Relaxed structures from a DFT study of 2,2,6,6-tetramethyl-3,5-heptanedione (enol) adsorbed on amorphous HfO2 with 6.7 OH per nm²

They can include metastable forms and reference structures, such as a clean host or a free molecule. Learned potentials proposed many of the starting structures, and made any amorphous part.

The free adsorbate (C11H20O2), relaxed in r2SCAN+rVV10:
33
C11H20O2
C 2.901 0.934 -0.213
C 1.744 1.909 -0.467
C 2.185 2.973 -1.467
C 1.333 2.583 0.849
C 0.538 1.137 -1.048
O 0.095 1.416 -2.149
C -0.013 0.08 -0.198
C -1.075 -0.703 -0.495
O -1.72 -0.547 -1.665
C -1.632 -1.782 0.421
C -3.082 -1.415 0.788
C -0.826 -1.926 1.709
C -1.611 -3.131 -0.321
H 2.648 0.176 0.53
H 3.772 1.483 0.154
H 3.189 0.422 -1.134
H 1.376 3.673 -1.673
H 2.472 2.521 -2.417
H 3.038 3.526 -1.068
H 1.053 1.858 1.615
H 0.488 3.257 0.695
H 2.169 3.172 1.237
H 0.46 -0.091 0.754
H -2.44 -1.185 -1.716
H -3.729 -1.332 -0.089
H -3.504 -2.188 1.432
H -3.116 -0.464 1.32
H -1.266 -2.714 2.323
H 0.21 -2.2 1.503
H -0.833 -1.004 2.292
H -2.013 -3.91 0.328
H -0.592 -3.404 -0.6
H -2.217 -3.125 -1.23
